Relaxed structures from a DFT study of interstitial F in SiGe (F-43m)

They can include metastable forms and reference structures, such as a clean host or a free molecule. Learned potentials proposed many of the starting structures, and made any amorphous part.

A periodic cell (FGe108Si108, charge -1), relaxed in HSE06:
217
Lattice="-0.0001 0 -16.6403 16.6402 0 0.0001 0 -16.6402 0" pbc="T T T"
Ge 0.005 -11.099 -16.625
Ge 5.547 -11.095 -16.636
Ge 11.095 -5.547 -16.636
Ge 11.099 -0.005 -16.625
Ge 11.076 -11.076 -16.543
Si 1.378 -15.251 -15.257
Si 6.939 -15.251 -15.256
Si 12.501 -15.219 -15.288
Si 4.159 -12.48 -15.252
Si 15.219 -12.501 -15.288
Si 6.932 -9.7 -15.252
Si 4.159 -6.932 -15.253
Si 9.7 -6.932 -15.252
Si 15.251 -6.939 -15.256
Si 1.384 -4.157 -15.254
Si 6.932 -4.159 -15.253
Si 12.48 -4.159 -15.252
Si 4.157 -1.384 -15.254
Si 15.251 -1.378 -15.256
Si 9.695 -12.488 -15.214
Si 1.392 -9.709 -15.249
Si 12.488 -9.695 -15.214
Si 9.709 -1.392 -15.249
Ge 2.768 -16.637 -13.871
Ge 13.857 -16.624 -13.883
Ge 5.547 -13.868 -13.867
Ge 11.099 -13.882 -13.862
Ge 16.624 -13.857 -13.883
Ge 2.776 -11.094 -13.862
Ge 8.305 -11.092 -13.853
Ge 13.882 -11.099 -13.862
Ge 0.001 -8.322 -13.866
Ge 5.544 -8.32 -13.865
Ge 11.092 -8.305 -13.853
Ge 2.771 -5.545 -13.868
Ge 8.32 -5.544 -13.865
Ge 13.868 -5.547 -13.867
Ge 5.545 -2.772 -13.868
Ge 11.094 -2.776 -13.862
Ge 16.637 -2.768 -13.871
Ge 8.322 -0.001 -13.866
Si 4.157 -15.253 -12.483
Si 9.709 -15.259 -12.475
Si 15.251 -15.251 -12.489
Si 1.378 -12.482 -12.489
Si 6.925 -12.479 -12.472
Si 12.481 -12.481 -12.482
Si 4.16 -9.706 -12.477
Si 9.706 -9.706 -12.477
Si 15.259 -9.709 -12.475
Si 1.386 -6.932 -12.481
Si 6.933 -6.933 -12.48
Si 12.479 -6.925 -12.471
Si 4.159 -4.159 -12.48
Si 9.706 -4.16 -12.477
Si 15.253 -4.157 -12.483
Si 1.385 -1.385 -12.482
Si 6.932 -1.386 -12.481
Si 12.482 -1.378 -12.489
Ge 16.637 -16.637 -11.099
Ge 2.766 -13.866 -11.101
Ge 8.32 -13.867 -11.093
Ge 13.867 -13.867 -11.095
Ge 0.005 -11.094 -11.091
Ge 5.543 -11.093 -11.088
Ge 11.095 -11.095 -11.093
Ge 2.774 -8.318 -11.093
Ge 8.319 -8.319 -11.092
Ge 13.867 -8.32 -11.093
Ge -0.001 -5.545 -11.096
Ge 5.547 -5.547 -11.093
Ge 11.093 -5.543 -11.088
Ge 2.772 -2.772 -11.095
Ge 8.318 -2.774 -11.093
Ge 13.866 -2.766 -11.101
Ge 5.545 0.001 -11.096
Ge 11.094 -0.005 -11.091
Si 1.384 -15.253 -9.71
Si 6.932 -15.254 -9.708
Si 12.48 -15.255 -9.708
Si 4.153 -12.482 -9.714
Si 9.707 -12.481 -9.705
Si 15.255 -12.48 -9.708
Si 1.39 -9.706 -9.707
Si 6.934 -9.708 -9.705
Si 12.481 -9.707 -9.705
Si 4.162 -6.934 -9.705
Si 9.708 -6.934 -9.705
Si 15.254 -6.932 -9.708
Si 1.387 -4.159 -9.708
Si 6.934 -4.162 -9.705
Si 12.482 -4.153 -9.714
Si 4.159 -1.387 -9.708
Si 9.706 -1.39 -9.707
Si 15.253 -1.384 -9.71
Ge 0 -13.868 -8.32
Ge 5.538 -13.867 -8.329
Ge 11.095 -13.871 -8.32
Ge 2.779 -11.093 -8.324
Ge 8.319 -11.094 -8.319
Ge 13.872 -11.095 -8.32
Ge 0.002 -8.32 -8.324
Ge 5.55 -8.32 -8.318
Ge 11.094 -8.319 -8.319
Ge 2.774 -5.547 -8.32
Ge 8.32 -5.549 -8.317
Ge 13.867 -5.538 -8.329
Ge -0.001 -2.772 -8.322
Ge 5.547 -2.774 -8.32
Ge 11.093 -2.779 -8.324
Ge 2.772 0.001 -8.322
Ge 8.32 -0.002 -8.323
Ge 13.868 0 -8.319
Si 4.159 -15.254 -6.935
Si 9.7 -15.255 -6.935
Si 15.251 -15.251 -6.928
Si 1.396 -12.479 -6.942
Si 6.924 -12.485 -6.943
Si 12.48 -12.48 -6.937
Si 4.162 -9.708 -6.933
Si 9.715 -9.715 -6.932
Si 15.255 -9.7 -6.935
Si 1.387 -6.933 -6.934
Si 6.94 -6.94 -6.927
Si 12.485 -6.924 -6.943
Si 4.162 -4.162 -6.933
Si 9.708 -4.162 -6.933
Si 15.254 -4.159 -6.935
Si 1.386 -1.386 -6.935
Si 6.933 -1.387 -6.934
Si 12.48 -1.396 -6.942
Ge 8.309 -13.863 -5.558
Ge 0.014 -11.092 -5.562
Ge 13.863 -8.309 -5.558
Ge 11.092 -0.014 -5.562
Ge 2.774 -13.867 -5.547
Ge 13.865 -13.865 -5.538
Ge 5.548 -11.094 -5.548
Ge 11.1 -11.1 -5.547
Ge 2.775 -8.319 -5.548
Ge 8.328 -8.328 -5.539
Ge 0.002 -5.544 -5.547
Ge 5.55 -5.549 -5.547
Ge 11.094 -5.548 -5.548
Ge 2.774 -2.774 -5.549
Ge 8.319 -2.775 -5.548
Ge 13.867 -2.774 -5.546
Ge 0.001 -0.001 -5.545
Ge 5.544 -0.002 -5.547
Si 1.392 -15.259 -4.158
Si 6.932 -15.255 -4.167
Si 12.488 -15.293 -4.172
Si 4.162 -12.481 -4.16
Si 9.707 -12.512 -4.16
Si 15.293 -12.488 -4.172
Si 1.39 -9.706 -4.161
Si 6.935 -9.715 -4.152
Si 12.512 -9.707 -4.16
Si 4.162 -6.934 -4.159
Si 9.715 -6.935 -4.152
Si 15.255 -6.932 -4.167
Si 1.39 -4.16 -4.161
Si 6.934 -4.162 -4.159
Si 12.481 -4.162 -4.16
Si 4.16 -1.39 -4.161
Si 9.706 -1.39 -4.161
Si 15.259 -1.392 -4.157
Ge 11.076 -13.965 -2.791
Ge 0.005 -13.882 -2.768
Ge 5.547 -13.871 -2.772
Ge 2.774 -11.095 -2.772
Ge 8.32 -11.1 -2.767
Ge 13.965 -11.076 -2.791
Ge 0.014 -8.305 -2.775
Ge 5.548 -8.319 -2.773
Ge 11.1 -8.32 -2.767
Ge 2.779 -5.543 -2.774
Ge 8.319 -5.548 -2.773
Ge 13.872 -5.547 -2.772
Ge 0.005 -2.776 -2.773
Ge 5.543 -2.779 -2.774
Ge 11.095 -2.774 -2.772
Ge 2.776 -0.005 -2.773
Ge 8.305 -0.014 -2.775
Ge 13.882 -0.005 -2.768
F 11.246 -11.246 -2.621
Si 12.311 -12.311 -1.556
Si 4.159 -15.255 -1.387
Si 9.695 -15.293 -1.379
Si 15.219 -15.219 -1.366
Si 1.385 -12.481 -1.386
Si 6.93 -12.48 -1.387
Si 4.162 -9.707 -1.386
Si 9.707 -9.707 -1.355
Si 15.294 -9.695 -1.379
Si 1.396 -6.925 -1.388
Si 6.924 -6.924 -1.382
Si 12.48 -6.93 -1.387
Si 4.153 -4.153 -1.385
Si 9.707 -4.162 -1.386
Si 15.256 -4.159 -1.386
Si 1.378 -1.378 -1.385
Si 6.925 -1.396 -1.387
Si 12.481 -1.385 -1.386
Ge 13.765 -13.765 -0.102
Ge 16.624 -16.624 -0.01
Ge 2.773 -13.867 0
Ge 8.329 -13.865 -0.002
Ge 2.774 -8.32 0
Ge 8.309 -8.309 -0.004
Ge 13.865 -8.329 -0.002
Ge 0 -5.548 0.001
Ge 5.538 -5.538 0
Ge 2.766 -2.766 -0.001
Ge 8.321 -2.774 0
Ge 13.867 -2.772 0
Ge 5.548 0 0.001

A periodic cell (FGe108Si108, net moment 1 μB), relaxed in HSE06:
217
Lattice="-0.0001 0 -16.6403 16.6402 0 0.0001 0 -16.6402 0" pbc="T T T"
Ge -0.001 -11.094 -16.638
Ge 2.773 -8.321 -16.637
Ge 0.033 -5.581 -16.633
Ge 5.547 -5.547 -16.638
Ge 11.1 -5.549 -16.633
Ge 0.002 -0.008 -16.633
Ge 11.685 -0.593 -16.048
Si 1.386 -15.255 -15.252
Si 6.931 -15.252 -15.269
Si 4.157 -12.48 -15.255
Si 9.704 -12.479 -15.269
Si 15.25 -12.484 -15.257
Si 1.388 -9.709 -15.253
Si 6.932 -9.705 -15.255
Si 12.48 -9.707 -15.253
Si 4.161 -6.936 -15.253
Si 9.707 -6.934 -15.252
Si 6.936 -4.157 -15.257
Si 4.159 -1.387 -15.253
Si 12.578 -15.24 -15.155
Si 15.259 -6.943 -15.25
Si 1.395 -4.167 -15.25
Si 12.489 -4.167 -15.244
Si 9.693 -1.486 -15.155
Si 15.259 -1.397 -15.244
Ge 8.324 -16.635 -13.87
Ge 0.002 -13.867 -13.864
Ge 5.549 -13.869 -13.87
Ge 11.087 -13.872 -13.87
Ge 2.774 -11.094 -13.866
Ge 8.321 -11.097 -13.87
Ge 13.864 -11.098 -13.869
Ge 0.002 -8.328 -13.863
Ge 5.546 -8.322 -13.866
Ge 11.093 -8.322 -13.865
Ge 8.319 -5.55 -13.864
Ge 13.871 -5.558 -13.862
Ge 2.78 -5.55 -13.863
Ge 0.01 -2.779 -13.862
Ge 5.55 -2.772 -13.869
Ge 2.774 -0.001 -13.866
Ge 11.092 -2.852 -13.789
Ge 13.944 0 -13.789
Si 4.162 -15.255 -12.482
Si 9.711 -15.259 -12.475
Si 1.387 -12.479 -12.483
Si 6.934 -12.482 -12.483
Si 12.476 -12.484 -12.483
Si 4.159 -9.707 -12.483
Si 9.707 -9.71 -12.481
Si 15.254 -9.714 -12.479
Si 1.387 -6.935 -12.48
Si 6.931 -6.935 -12.483
Si 12.483 -6.943 -12.474
Si 4.166 -4.161 -12.48
Si 15.256 -4.164 -12.477
Si 1.395 -1.391 -12.474
Si 6.936 -1.384 -12.483
Si 12.489 -1.397 -12.474
Si 15.311 -15.248 -12.423
Si 9.7 -4.218 -12.422
Ge 2.772 -13.868 -11.097
Ge 8.321 -13.868 -11.096
Ge 13.869 -13.867 -11.09
Ge 0 -11.098 -11.093
Ge 5.545 -11.093 -11.099
Ge 11.096 -11.094 -11.094
Ge 2.773 -8.321 -11.094
Ge 8.32 -8.32 -11.097
Ge 13.87 -8.327 -11.091
Ge 11.1 -5.581 -11.06
Ge 0.002 -5.549 -11.092
Ge 5.55 -5.548 -11.093
Ge 2.78 -2.778 -11.091
Ge 8.319 -2.777 -11.09
Ge 13.872 -2.779 -11.083
Ge 0.033 -0.008 -11.06
Ge 5.547 -0.003 -11.094
Ge 11.1 -0.008 -11.091
Si 1.4 -15.252 -9.693
Si 6.931 -15.253 -9.711
Si 12.482 -15.255 -9.707
Si 4.155 -12.477 -9.715
Si 9.706 -12.479 -9.711
Si 15.25 -12.479 -9.706
Si 1.384 -9.707 -9.709
Si 6.929 -9.703 -9.715
Si 12.48 -9.709 -9.705
Si 4.159 -6.932 -9.709
Si 9.704 -6.948 -9.693
Si 15.254 -6.935 -9.705
Si 1.387 -4.161 -9.706
Si 6.931 -4.158 -9.706
Si 12.483 -4.167 -9.698
Si 4.161 -1.388 -9.705
Si 9.707 -1.389 -9.707
Si 15.259 -1.391 -9.698
Ge 5.538 -13.864 -8.332
Ge 11.093 -13.865 -8.325
Ge 16.636 -13.868 -8.321
Ge 2.769 -11.093 -8.324
Ge 8.317 -11.086 -8.332
Ge 13.867 -11.094 -8.319
Ge -0.001 -8.321 -8.32
Ge 5.545 -8.317 -8.324
Ge 11.096 -8.321 -8.32
Ge 2.773 -5.547 -8.32
Ge 8.32 -5.543 -8.321
Ge 13.87 -5.55 -8.313
Ge 0.002 -2.778 -8.313
Ge 5.546 -2.775 -8.319
Ge 11.093 -2.775 -8.319
Ge 2.773 -0.003 -8.32
Ge 8.317 0 -8.325
Ge 13.868 -0.001 -8.319
Si 4.142 -15.247 -6.951
Si 6.92 -12.468 -6.953
Si 9.699 -9.69 -6.95
Si 15.252 -15.255 -6.931
Si 9.701 -15.249 -6.942
Si 1.378 -12.477 -6.938
Si 12.478 -12.48 -6.935
Si 4.154 -9.702 -6.939
Si 15.25 -9.707 -6.934
Si 1.384 -6.932 -6.934
Si 6.929 -6.925 -6.938
Si 12.48 -6.936 -6.931
Si 4.159 -4.158 -6.934
Si 9.707 -4.159 -6.931
Si 15.254 -4.161 -6.927
Si 1.388 -1.388 -6.932
Si 6.932 -1.385 -6.935
Si 12.48 -1.387 -6.934
Ge 11.088 -16.636 -5.556
Ge 2.761 -13.864 -5.555
Ge 8.304 -13.852 -5.574
Ge 5.539 -11.087 -5.554
Ge 11.093 -11.06 -5.581
Ge 8.317 -8.309 -5.555
Ge 5.512 -0.001 -5.581
Ge 13.863 -13.869 -5.543
Ge 16.634 -11.093 -5.548
Ge 2.769 -8.317 -5.548
Ge 13.867 -8.322 -5.546
Ge 0 -5.548 -5.543
Ge 5.545 -5.542 -5.548
Ge 11.096 -5.547 -5.546
Ge 2.774 -2.775 -5.547
Ge 8.321 -2.77 -5.544
Ge 13.864 -2.772 -5.542
Ge -0.001 -0.003 -5.546
Si 1.382 -15.253 -4.162
Si 12.464 -15.252 -4.161
Si 6.869 -15.227 -4.224
Si 4.14 -12.468 -4.173
Si 15.25 -12.482 -4.159
Si 9.679 -12.417 -4.224
Si 1.378 -9.703 -4.164
Si 6.92 -9.687 -4.173
Si 12.478 -9.705 -4.161
Si 4.155 -6.926 -4.164
Si 9.706 -6.93 -4.162
Si 15.25 -6.935 -4.162
Si 1.387 -4.158 -4.162
Si 6.934 -4.157 -4.159
Si 12.476 -4.157 -4.157
Si 4.158 -1.385 -4.161
Si 9.704 -1.372 -4.161
Si 15.25 -1.384 -4.157
Ge 8.228 -16.624 -2.865
Ge 11.077 -13.776 -2.864
Ge 13.864 -16.635 -2.768
Ge 5.519 -13.852 -2.789
Ge 16.637 -13.868 -2.772
Ge 2.761 -11.086 -2.776
Ge 8.304 -11.067 -2.789
Ge 13.863 -11.097 -2.771
Ge 5.538 -8.309 -2.776
Ge 11.093 -8.316 -2.775
Ge 16.636 -8.32 -2.773
Ge 13.869 -5.55 -2.774
Ge 2.772 -5.543 -2.773
Ge 8.32 -5.545 -2.772
Ge 0.003 -2.777 -2.774
Ge 5.549 -2.77 -2.772
Ge 11.087 -2.771 -2.768
Ge 2.768 0 -2.776
Si 9.451 -14.999 -1.641
Si 15.258 -15.259 -1.382
Si 4.151 -15.249 -1.392
Si 1.383 -12.479 -1.387
Si 12.464 -12.479 -1.389
Si 6.869 -12.416 -1.414
Si 4.142 -9.69 -1.394
Si 9.701 -9.699 -1.392
Si 15.252 -9.71 -1.386
Si 1.4 -6.948 -1.389
Si 6.931 -6.93 -1.387
Si 12.482 -6.934 -1.386
Si 4.162 -4.159 -1.386
Si 9.711 -4.166 -1.382
Si 15.311 -4.218 -1.392
Si 12.579 -1.486 -1.4
Si 1.386 -1.389 -1.386
Si 6.932 -1.371 -1.389
F 10.391 -15.94 -0.7
Ge 5.537 -16.636 -0.005
Ge 2.768 -13.865 0
Ge 13.864 -13.872 -0.006
Ge 8.228 -13.776 -0.016
Ge 5.512 -11.06 0
Ge 11.088 -11.085 -0.005
Ge 8.317 -8.316 0
Ge 13.868 -8.322 0.001
Ge 13.944 -2.851 -0.001
Ge 2.774 -2.775 0
Ge 8.325 -2.771 -0.006

A periodic cell (FGe108Si108, charge +1), relaxed in HSE06:
217
Lattice="-0.0001 0 -16.6403 16.6402 0 0.0001 0 -16.6402 0" pbc="T T T"
Ge 5.579 -16.622 -16.624
Ge 8.333 -13.856 -16.637
Ge 2.791 -13.835 -16.624
Ge 0.001 -11.09 -16.638
Ge 5.557 -11.08 -16.637
Ge 8.323 -2.772 -16.638
Ge 0.013 -16.537 -16.539
Ge 2.879 -2.759 -16.536
Si 12.483 -15.255 -15.256
Si 15.256 -12.479 -15.254
Si 1.387 -9.705 -15.252
Si 12.483 -9.706 -15.254
Si 4.159 -6.931 -15.256
Si 9.707 -6.931 -15.254
Si 15.256 -6.927 -15.258
Si 6.934 -4.157 -15.254
Si 12.486 -4.158 -15.257
Si 1.386 -4.141 -15.252
Si 9.709 -1.386 -15.252
Si 15.272 -1.388 -15.252
Si 1.42 -15.18 -15.181
Si 6.957 -15.237 -15.239
Si 4.176 -12.457 -15.239
Si 9.717 -12.474 -15.25
Si 6.939 -9.697 -15.25
Si 4.235 -1.353 -15.179
Ge 8.333 -16.636 -13.858
Ge 5.556 -13.858 -13.859
Ge 11.1 -13.865 -13.867
Ge 2.778 -11.08 -13.858
Ge 8.324 -11.09 -13.866
Ge 13.867 -11.095 -13.871
Ge 0.001 -8.317 -13.87
Ge 5.548 -8.314 -13.867
Ge 11.093 -8.321 -13.872
Ge 2.772 -5.544 -13.873
Ge 8.319 -5.547 -13.871
Ge 13.869 -5.545 -13.87
Ge 0.005 -2.768 -13.855
Ge 11.096 -2.773 -13.87
Ge 13.87 -0.002 -13.873
Ge 2.791 -16.622 -13.836
Ge 0 -13.826 -13.828
Ge 5.588 -2.774 -13.827
Si 15.256 -15.253 -12.481
Si 4.176 -15.237 -12.458
Si 9.717 -15.248 -12.475
Si 1.396 -12.458 -12.459
Si 6.94 -12.473 -12.474
Si 12.484 -12.48 -12.481
Si 4.165 -9.697 -12.476
Si 9.709 -9.705 -12.481
Si 15.254 -9.708 -12.486
Si 1.387 -6.932 -12.484
Si 6.934 -6.93 -12.481
Si 12.478 -6.935 -12.488
Si 4.161 -4.157 -12.481
Si 9.705 -4.16 -12.486
Si 15.253 -4.161 -12.48
Si 1.393 -1.38 -12.473
Si 6.957 -1.377 -12.458
Si 12.482 -1.386 -12.484
Ge 0.001 -16.637 -11.092
Ge 5.557 -16.636 -11.081
Ge 2.778 -13.857 -11.082
Ge 8.324 -13.865 -11.091
Ge 13.867 -13.869 -11.096
Ge 5.548 -11.09 -11.091
Ge 11.093 -11.095 -11.097
Ge 16.638 -11.088 -11.089
Ge 2.773 -8.315 -11.093
Ge 8.318 -8.321 -11.097
Ge 13.862 -8.326 -11.105
Ge 11.087 -5.552 -11.105
Ge -0.001 -5.549 -11.098
Ge 5.544 -5.547 -11.096
Ge 2.777 -2.772 -11.092
Ge 8.326 -2.776 -11.089
Ge 13.864 -2.774 -11.098
Ge 11.098 0 -11.093
Si 1.388 -15.251 -9.706
Si 12.483 -15.253 -9.707
Si 6.939 -15.248 -9.698
Si 4.165 -12.474 -9.698
Si 9.709 -12.48 -9.706
Si 15.254 -12.485 -9.71
Si 1.39 -9.715 -9.716
Si 6.934 -9.705 -9.706
Si 12.478 -9.711 -9.712
Si 4.161 -6.931 -9.707
Si 9.703 -6.935 -9.712
Si 15.25 -6.944 -9.723
Si 1.387 -4.163 -9.713
Si 6.928 -4.16 -9.71
Si 12.47 -4.164 -9.723
Si 4.163 -1.386 -9.706
Si 9.7 -1.383 -9.715
Si 15.25 -1.387 -9.713
Ge 2.776 -16.638 -8.324
Ge 0.001 -13.869 -8.319
Ge 5.548 -13.865 -8.315
Ge 11.093 -13.87 -8.322
Ge 2.773 -11.092 -8.317
Ge 8.318 -11.095 -8.322
Ge 13.862 -11.104 -8.328
Ge 5.543 -8.321 -8.322
Ge 11.086 -8.327 -8.329
Ge 16.63 -8.346 -8.348
Ge 8.31 -5.552 -8.328
Ge 13.849 -5.564 -8.346
Ge 2.772 -5.545 -8.323
Ge 5.545 -2.773 -8.319
Ge 11.068 -2.784 -8.347
Ge 16.635 -2.779 -8.333
Ge 8.322 0 -8.316
Ge 13.868 -0.001 -8.323
Si 1.392 -6.98 -6.982
Si 15.236 -4.178 -6.971
Si 1.382 -1.391 -6.951
Si 12.434 -1.382 -6.981
Si 4.159 -15.255 -6.932
Si 9.708 -15.253 -6.932
Si 15.256 -15.256 -6.929
Si 1.387 -12.482 -6.933
Si 6.934 -12.48 -6.931
Si 12.479 -12.487 -6.936
Si 4.161 -9.706 -6.932
Si 9.703 -9.711 -6.936
Si 15.25 -9.721 -6.945
Si 6.927 -6.935 -6.936
Si 12.471 -6.943 -6.944
Si 4.157 -4.158 -6.929
Si 9.692 -4.164 -6.945
Si 6.931 -1.386 -6.933
Ge -0.001 -11.096 -5.551
Ge 11.087 -11.104 -5.553
Ge 8.31 -8.326 -5.553
Ge 13.849 -8.345 -5.565
Ge 11.069 -5.564 -5.565
Ge 16.605 -5.631 -5.632
Ge 8.317 -2.774 -5.551
Ge 13.784 -2.808 -5.631
Ge 0.014 -0.011 -5.55
Ge 2.772 -13.871 -5.545
Ge 8.319 -13.869 -5.548
Ge 13.869 -13.868 -5.546
Ge 5.544 -11.095 -5.548
Ge 2.772 -8.322 -5.547
Ge 5.545 -5.545 -5.546
Ge 2.762 -2.76 -5.55
Ge 5.542 -0.002 -5.545
Ge 11.092 -0.001 -5.547
Si 1.391 -4.276 -4.277
Si 15.139 -1.38 -4.276
Si 6.934 -15.253 -4.159
Si 12.486 -15.256 -4.159
Si 4.161 -12.479 -4.159
Si 9.705 -12.485 -4.161
Si 15.253 -12.479 -4.162
Si 1.387 -9.711 -4.165
Si 6.928 -9.708 -4.161
Si 12.47 -9.721 -4.165
Si 15.236 -6.97 -4.179
Si 4.157 -6.927 -4.159
Si 9.692 -6.944 -4.165
Si 6.935 -4.16 -4.162
Si 12.444 -4.178 -4.179
Si 9.702 -1.387 -4.165
Si 1.386 -15.251 -4.143
Si 4.163 -1.387 -4.143
Ge 16.225 -3.188 -3.189
Ge 8.323 -16.637 -2.774
Ge 2.878 -16.535 -2.761
Ge 0.005 -13.854 -2.77
Ge 11.096 -13.869 -2.774
Ge 5.588 -13.825 -2.775
Ge 2.777 -11.09 -2.774
Ge 8.326 -11.087 -2.777
Ge 13.864 -11.096 -2.775
Ge 5.545 -8.317 -2.774
Ge 11.068 -8.346 -2.785
Ge 16.635 -8.331 -2.78
Ge 13.784 -5.63 -2.809
Ge 2.762 -5.548 -2.761
Ge 8.317 -5.549 -2.775
Ge 5.56 -2.768 -2.77
Ge 11.082 -2.779 -2.78
Ge 13.864 -0.011 -2.761
F 0.732 -2.057 -2.055
Si 9.709 -15.25 -1.387
Si 15.272 -15.251 -1.389
Si 4.235 -15.178 -1.355
Si 1.393 -12.471 -1.381
Si 6.957 -12.457 -1.379
Si 12.482 -12.482 -1.388
Si 4.163 -9.705 -1.387
Si 9.7 -9.714 -1.384
Si 15.25 -9.711 -1.388
Si 12.434 -6.98 -1.383
Si 1.382 -6.95 -1.392
Si 6.931 -6.931 -1.388
Si 15.139 -4.275 -1.382
Si 9.702 -4.163 -1.388
Si 4.163 -4.141 -1.388
Si 6.942 -1.38 -1.381
Si 12.464 -1.391 -1.392
Si 1.693 -1.081 -1.083
Ge 11.091 -16.638 0.001
Ge 13.87 -13.871 -0.003
Ge 11.099 -11.092 -0.001
Ge 2.776 -8.323 0.001
Ge 8.322 -8.315 -0.001
Ge 13.868 -8.321 -0.002
Ge 0.014 -5.548 -0.012
Ge 5.542 -5.544 -0.003
Ge 11.092 -5.545 -0.002
Ge 13.864 -2.76 -0.012
